Relaxed structures from a DFT study of an O vacancy near the interface of amorphous HfO2 on amorphous InGaZnO4

They can include metastable forms and reference structures, such as a clean host or a free molecule. Learned potentials proposed many of the starting structures, and made any amorphous part.

A periodic cell (Ga40Hf80In40O319Zn40, charge +2), relaxed in HSE06:
519
Lattice="11 11 0 -11 11 0 0 0 26.3517" pbc="T T T"
O -4.968 8.39 0.088
O 6.054 8.426 0.134
In 1.873 9.328 0.148
O -3.126 12.068 0.072
O 7.853 12.152 0.129
In -9.289 9.306 0.246
O 4.411 5.643 0.432
O 4.365 16.726 0.434
O -5.834 11.09 0.457
O 5.085 11.073 0.516
Ga 0.899 4.335 0.729
O 3.456 8.13 0.651
O -7.576 8.277 0.672
Ga 0.828 15.335 0.685
In -1.404 2.146 0.937
Zn 5.178 13.015 0.925
In -1.443 13.099 0.893
O -0.661 16.56 0.85
O -0.501 5.8 0.978
Zn -5.786 13.025 1.01
O 0.186 18.928 1.129
O 0.222 8.31 1.193
O -3.503 9.783 1.529
Zn -4.07 7.46 1.566
Zn 6.929 7.462 1.605
O 7.651 9.846 1.564
O -3.813 5.401 1.704
O -3.829 16.385 1.706
In -1.469 9.528 1.838
In 4.728 9.533 1.808
In -6.146 9.565 1.804
O 0.703 21.279 1.847
In -9.136 12.02 1.893
In 1.861 12.084 1.899
In -1.321 20.466 1.857
O 0.722 2.819 1.988
O 1.838 5.325 2.004
Zn -3.749 11.617 2.042
O 0.721 13.831 1.968
O 1.819 16.364 1.953
O 2.474 10.124 2.135
Zn 7.275 11.646 2.08
In 3.64 6.521 2.187
O -7.37 13.133 2.205
O 3.59 13.162 2.155
Ga -2.015 16.474 2.204
In 3.634 17.608 2.197
Ga -2.013 5.546 2.261
O -2.243 7.491 2.318
O -2.259 18.429 2.303
Ga 0.61 6.782 2.386
O -4.388 13.399 2.413
O -1.58 11.622 2.527
Ga 0.644 17.752 2.481
O -1.789 3.709 2.618
O 6.301 13.278 2.579
O -1.791 14.585 2.648
O 9.2 11.985 2.743
O -5.651 7.746 2.783
O 5.299 7.74 2.783
O -7.814 10.433 2.792
Zn 2.953 3.737 2.949
Zn 2.921 14.821 2.853
Zn -4.819 15.206 2.95
Zn 6.253 15.205 2.985
O 1.971 18.812 3.124
O 1.963 7.673 3.193
O 5.587 10.729 3.438
O -5.178 10.85 3.395
O 4.486 4.876 3.497
O 4.504 15.848 3.453
O -0.557 5.955 3.634
Ga -9.367 9.61 3.559
Zn 4.698 12.467 3.632
O -0.578 16.893 3.598
Ga 1.544 9.431 3.651
Zn -6.796 11.909 3.715
In 0.107 3.873 3.786
O -0.465 9.281 3.811
In 0.09 14.844 3.777
Zn -2.899 13.487 3.916
O -0.741 20.26 3.912
O 1.248 11.549 3.96
Zn 8.303 13.465 4.002
O -9.809 11.584 4.091
O -3.32 6.006 4.526
In -1.838 7.584 4.522
In -1.934 18.589 4.521
O 1.977 3.987 4.613
In 10.166 11.302 4.597
In -0.759 11.377 4.567
O 1.971 15.029 4.55
O -3.37 16.983 4.555
In -5.19 7.223 4.753
In 5.768 7.176 4.755
Ga -4.145 10.394 4.803
Ga 6.727 10.366 4.831
O -3.641 8.678 4.911
O 3.695 17.824 4.915
O 3.691 6.844 4.997
O 7.237 8.653 4.956
O 6.824 14.301 5.033
O -4.264 14.299 5.059
O -0.846 2.677 5.176
O 8.13 11.612 5.232
O -2.795 11.7 5.151
O -0.751 13.584 5.166
O 2.392 9.554 5.291
O 3.806 12.866 5.322
O -8.936 9.424 5.408
O -7.265 12.671 5.409
In 3.638 15.82 5.516
In 3.602 4.858 5.578
Ga -3.724 4.847 5.904
Ga -3.764 15.827 5.935
In 2.136 11.626 5.986
Ga -7.989 8.01 6.09
Ga 3.047 8.071 6.148
In -8.996 11.595 6.082
Zn -5.587 13.15 6.09
Zn 5.427 13.206 6.183
O -5.346 5.642 6.286
O -4.977 11.086 6.301
O 5.943 11.105 6.342
O -5.381 16.611 6.341
O 0.062 10.673 6.419
O -1.085 18.473 6.443
O -1.108 7.502 6.475
O -0.049 21.717 6.488
O -6.218 8.478 6.653
O 4.782 8.473 6.775
Zn 0.387 19.762 6.766
Ga -0.378 3.051 6.938
Zn 0.334 8.762 6.891
Ga -0.327 14.028 6.917
Ga 7.73 11.931 7.091
Ga -3.246 11.959 7.062
O 1.798 7.473 7.328
O 1.836 18.412 7.347
O 0.06 4.771 7.419
O -2.672 4.888 7.413
Ga -6.106 10.143 7.435
O 0.09 15.743 7.394
O -2.657 15.871 7.404
Ga 4.886 10.144 7.51
O 1.042 12.883 7.535
O 3.32 15.501 7.538
O 0.989 1.914 7.57
O 3.257 4.529 7.583
Ga -1.256 6.088 7.609
Ga -1.223 17.068 7.577
Zn -5.447 6.976 7.723
O -7.853 10.687 7.676
O 3.142 10.725 7.686
O -1.775 13.142 7.726
O -4.497 13.232 7.691
O 6.503 13.232 7.735
O -1.808 2.145 7.751
Zn 5.564 6.957 7.761
O -2.495 10.55 7.983
Zn 1.721 5.64 8.107
O 8.456 10.561 8.072
Zn 1.766 16.598 8.069
In -0.575 11.375 8.379
In 10.39 11.363 8.429
O -3.808 7.298 8.677
O 7.196 7.269 8.718
O 0.589 9.528 8.841
O 0.6 20.51 8.817
In -3.182 3.446 8.947
In -3.184 14.438 8.933
O -5.219 10.416 8.985
Zn 2.022 2.267 9.134
O 5.766 10.42 9.063
Zn 2.043 13.244 9.13
In -3.435 9.212 9.248
Ga -8.621 9.992 9.239
Ga 2.379 10.004 9.246
Ga 4.213 15.535 9.248
O 4.512 17.439 9.243
Ga 4.194 4.534 9.267
O 4.507 6.426 9.281
O -0.743 6.679 9.335
In 7.564 9.18 9.291
O -0.74 17.647 9.315
Zn -5.492 12.38 9.443
Zn 5.508 12.391 9.486
O -7.065 13.681 9.522
O 3.943 13.683 9.531
O -7.362 8.906 9.999
O 3.633 8.906 9.995
O -4.889 15.466 10.002
O 6.11 15.486 9.992
O 2.373 5.42 10.102
Ga -0.109 8.343 10.105
O 2.403 16.394 10.08
Ga -0.095 19.309 10.057
O -8.869 11.471 10.243
O 2.147 11.47 10.261
O -0.897 11.88 10.344
O -3.812 12.937 10.279
O 7.181 12.964 10.312
O 10.087 11.889 10.383
In -4.673 6.607 10.537
Ga 3.157 18.133 10.532
O -1.971 3.963 10.603
In 6.327 6.583 10.569
Ga 3.156 7.141 10.561
O -1.741 9.027 10.595
O -1.972 14.949 10.594
O -1.716 19.992 10.6
Ga -1.378 5.694 10.789
Ga -1.379 16.68 10.773
O 1.357 2.76 10.92
O 1.363 13.755 10.91
O 1.394 7.914 11.078
O -4.523 8.782 11.061
O 6.474 8.768 11.093
Ga -6.095 9.826 11.118
Ga 4.911 9.839 11.114
O 1.397 18.892 11.061
O -5.994 11.654 11.263
O 5.015 11.668 11.312
In -2.634 11.682 11.372
In 8.341 11.685 11.392
Zn -10.358 11.606 11.544
Zn 0.64 11.615 11.538
In -7.635 12.845 11.546
Ga 1.692 4.41 11.621
O -2.832 6.439 11.603
In 3.367 12.853 11.566
Ga 1.696 15.408 11.605
O -2.823 17.42 11.614
Zn -4.233 14.348 11.695
Zn 6.765 14.359 11.714
O -0.006 5.217 11.907
O -6.459 6.731 11.852
O 4.539 6.734 11.88
O 0.001 16.213 11.893
O 3.482 3.925 12.118
O 3.475 14.926 12.138
In -1.14 3.253 12.485
In -2.424 8.453 12.539
In -1.138 14.257 12.483
In -2.408 19.442 12.545
O 0.277 9.951 12.551
O 0.299 20.954 12.566
O -6.762 9.416 12.798
O 4.229 9.412 12.789
Ga 4.449 5.219 12.89
O -3.063 13.178 12.885
O 7.937 13.179 12.908
Ga 4.45 16.231 12.883
Ga 1.046 8.334 12.968
O -2.912 10.514 13.005
O 8.1 10.505 13.018
Ga 1.052 19.325 12.951
O -4.828 15.527 13.147
O -0.222 1.568 13.175
O -0.226 12.565 13.167
O 6.171 15.533 13.152
O -0.619 7.489 13.345
O -8.36 12.03 13.305
O 2.632 12.025 13.315
O -0.609 18.485 13.347
O 2.01 17.706 13.444
O 2.003 6.707 13.451
Zn -5.471 8.275 13.518
Zn 5.527 8.266 13.502
O 1.161 3.919 13.582
O 1.151 14.911 13.582
Zn -3.254 5.801 13.718
Zn -3.252 16.797 13.713
O -3.771 7.639 13.828
O 7.231 7.635 13.826
Zn -0.719 10.729 13.95
O -1.617 4.621 13.991
Zn 10.283 10.729 13.953
O -1.611 15.62 13.988
Hf 0.225 5.734 14.125
Zn -7.743 10.335 14.143
Zn 3.268 10.333 14.145
Hf 0.231 16.731 14.121
Hf 1.431 2.124 14.458
Hf 1.425 13.123 14.464
Hf -3.575 11.979 14.626
Hf 7.43 11.982 14.642
O 4.249 5.519 14.714
O 1.842 8.863 14.742
O 4.253 16.527 14.709
O 1.846 19.862 14.741
O -5.341 13.266 15.078
O 5.658 13.269 15.091
Hf 2.985 7.147 15.266
O -6.281 8.213 15.34
O 4.716 8.211 15.332
Hf 2.986 18.151 15.264
O -2.035 10.896 15.383
O 8.973 10.904 15.393
Hf -5.334 15.244 15.4
Hf 5.66 15.248 15.406
O -10.332 11.322 15.514
O 0.659 11.316 15.513
O -3.662 5.201 15.674
O -4.906 10.839 15.722
O 6.092 10.841 15.733
O -2.56 13.365 15.714
O 8.444 13.369 15.727
O -3.656 16.198 15.665
O 1.643 5.675 15.823
O -8.123 13.62 15.838
O 2.87 13.616 15.848
O 1.647 16.677 15.817
O 0.107 2.799 15.931
O -0.8 6.022 15.909
O 0.099 13.788 15.938
O -0.795 17.017 15.905
O -7.652 10.745 16.052
O 3.347 10.742 16.056
Hf -1.821 4.284 16.198
Hf -1.816 15.28 16.191
Hf -6.478 12.267 16.521
Hf 4.522 12.265 16.531
Hf -0.989 1.169 16.581
Hf -1.002 12.16 16.574
Hf -9.687 9.739 16.711
Hf 1.315 9.741 16.716
Hf 5.839 9.046 16.782
Hf -5.154 9.05 16.783
O -3.478 8.064 16.944
O 7.515 8.059 16.943
O 2.403 7.866 17.137
O -0.192 8.267 17.145
O 2.403 18.863 17.136
O -0.193 19.264 17.138
O -5.608 15.297 17.338
O 5.384 15.295 17.344
Hf 0.593 6.412 17.438
Hf 0.596 17.412 17.432
Hf 1.758 3.352 17.469
Hf 1.757 14.345 17.482
O -0.118 15.343 17.647
O -0.125 4.342 17.651
O -0.524 10.61 17.829
O 10.472 10.607 17.825
O -5.901 7.42 17.922
O 5.094 7.418 17.922
O -2.695 4.631 17.969
O -5.155 12.476 18.041
O -2.689 15.635 17.959
Hf -1.954 8.761 18.149
O 5.843 12.475 18.053
Hf -1.955 19.763 18.142
Hf -4.26 6.114 18.166
Hf -4.256 17.116 18.16
O -1.667 1.986 18.305
O -1.664 12.992 18.299
O -7.532 13.288 18.253
O 3.466 13.281 18.264
O -8.744 10.264 18.351
O 2.257 10.267 18.358
O 2.095 5.148 18.546
O -5.897 9.931 18.523
O 5.098 9.928 18.526
O 2.101 16.145 18.546
O 1.032 1.976 18.645
O -3.034 10.41 18.577
O 7.958 10.406 18.58
O 1.031 12.984 18.678
Hf -7.453 8.508 19.008
Hf 3.543 8.505 19.011
Hf -5.789 14.218 19.142
O -2.881 7.191 19.208
Hf 5.209 14.217 19.152
O -2.879 18.195 19.207
Hf -1.18 3.787 19.306
O -0.412 6.13 19.326
Hf -1.175 14.792 19.299
O -0.409 17.131 19.321
Hf -1.332 11.435 19.644
Hf 9.66 11.422 19.646
O -5.164 5.293 19.712
O 1.671 7.771 19.696
Hf -4.692 11.262 19.745
Hf -8.452 11.85 19.672
Hf 2.547 11.845 19.689
O -5.164 16.294 19.704
O 1.673 18.773 19.688
Hf 6.305 11.253 19.753
O -1.02 8.927 19.998
O -1.015 19.946 19.984
O -4.171 13.509 20.169
O 6.824 13.511 20.183
Hf 1.375 5.762 20.364
O -6.454 12.279 20.368
O 4.544 12.277 20.381
Hf 1.38 16.769 20.361
O -2.363 15.79 20.541
O -2.356 4.787 20.564
O -8.021 9.924 20.616
O 2.981 9.918 20.625
O -10.49 11.175 20.617
O 0.504 11.165 20.629
O 0.42 4.032 20.73
O -6.738 7.607 20.662
O 4.261 7.603 20.668
O 0.423 15.038 20.726
O -1.301 2.201 20.751
O -1.307 13.216 20.753
O -6.84 14.833 20.78
O 4.163 14.832 20.795
Hf -1.744 6.712 20.91
O -2.891 11.18 20.929
O 8.099 11.176 20.938
Hf -1.742 17.705 20.905
Hf 0.803 9.114 21.038
Hf 0.813 20.124 21.021
O -5.021 9.937 21.443
O -8.74 13 21.382
O 2.26 12.982 21.413
O 5.98 9.923 21.451
Hf 4.673 5.713 21.58
Hf 4.673 16.73 21.59
Hf -3.487 3.562 21.738
Hf -3.476 14.558 21.727
O 0.163 18.037 21.746
O 0.168 7.023 21.754
Hf 0.371 2.239 21.869
O -3.101 7.843 21.87
Hf 0.368 13.26 21.876
O -3.084 18.844 21.879
O 2.546 5.921 21.98
O 2.544 16.932 21.977
Hf -6.821 9.229 22.243
Hf 4.179 9.211 22.242
O -4.491 5.228 22.297
Hf -6.884 13.332 22.301
Hf 4.121 13.342 22.311
O -4.489 16.227 22.28
Hf -3.11 9.791 22.389
Hf 7.89 9.79 22.407
O 2.078 8.676 22.617
O -0.947 9.543 22.625
O 2.071 19.688 22.607
O -0.961 20.579 22.605
O -6.983 11.232 22.839
O 4.044 11.214 22.847
O -2.053 5.679 22.881
O -4.844 13.44 22.878
O 6.161 13.43 22.908
O -2.048 16.648 22.863
O -5.928 7.397 23.092
O 5.077 7.407 23.104
O -2.276 2.905 23.229
O 4.152 4.28 23.196
O -2.292 13.901 23.237
O 4.146 15.289 23.208
Hf 1.542 6.941 23.434
Hf 1.526 17.956 23.427
O 0.59 0.829 23.468
O 0.388 3.403 23.537
O 0.53 11.837 23.501
O 0.406 14.405 23.527
Hf -3.755 6.753 23.571
Hf -3.746 17.734 23.556
O -2.508 11.14 24.036
O -3.781 8.796 24.107
O 7.239 8.786 24.138
O 8.492 11.14 24.067
Hf -1.318 4.454 24.32
O -7.768 13.127 24.291
O 3.242 13.124 24.296
Hf -1.321 15.419 24.33
Hf -0.637 10.418 24.399
Hf 10.392 10.432 24.382
O -7.05 9.276 24.505
O 0.097 6.057 24.623
O 3.91 9.265 24.57
O -4.911 11.338 24.57
Hf -3.701 13.011 24.561
Hf 7.337 13.015 24.57
O 0.097 17.02 24.597
O 2.962 6.319 24.704
O 6.111 11.344 24.654
O 2.941 17.329 24.696
Hf 4.117 11.248 24.849
O -5.109 5.874 24.891
O 0.614 8.657 24.915
Hf -6.911 11.25 24.859
O -5.098 16.841 24.877
O 0.596 19.649 24.904
Hf 1.174 2.098 24.999
Hf 1.202 13.049 25.012
Hf 3.987 4.33 25.157
Hf 3.957 15.377 25.163
O -2.515 17.381 25.249
O -2.473 6.455 25.28
Hf -6.441 7.432 25.3
Hf 4.596 7.395 25.307
O -2.814 3.687 25.523
O -2.796 14.63 25.566
O -5.453 14.058 25.745
Hf -3.795 10.042 25.767
Hf 7.272 10.032 25.814
O 5.534 14.119 25.76
Hf -0.852 18.27 25.847
O -0.233 0.871 25.93
Hf -0.818 7.34 25.88
O -1.752 9.277 25.927
O -0.294 14.28 25.913
O -1.705 20.262 25.928
O -0.302 3.436 25.972
O 2.249 3.675 26.008
O 2.224 14.695 26.002
O -8.654 11.374 26.117
O 2.355 11.401 26.072
O -0.132 11.717 26.079
Zn -4.221 4.816 26.25
Zn -4.201 15.795 26.251
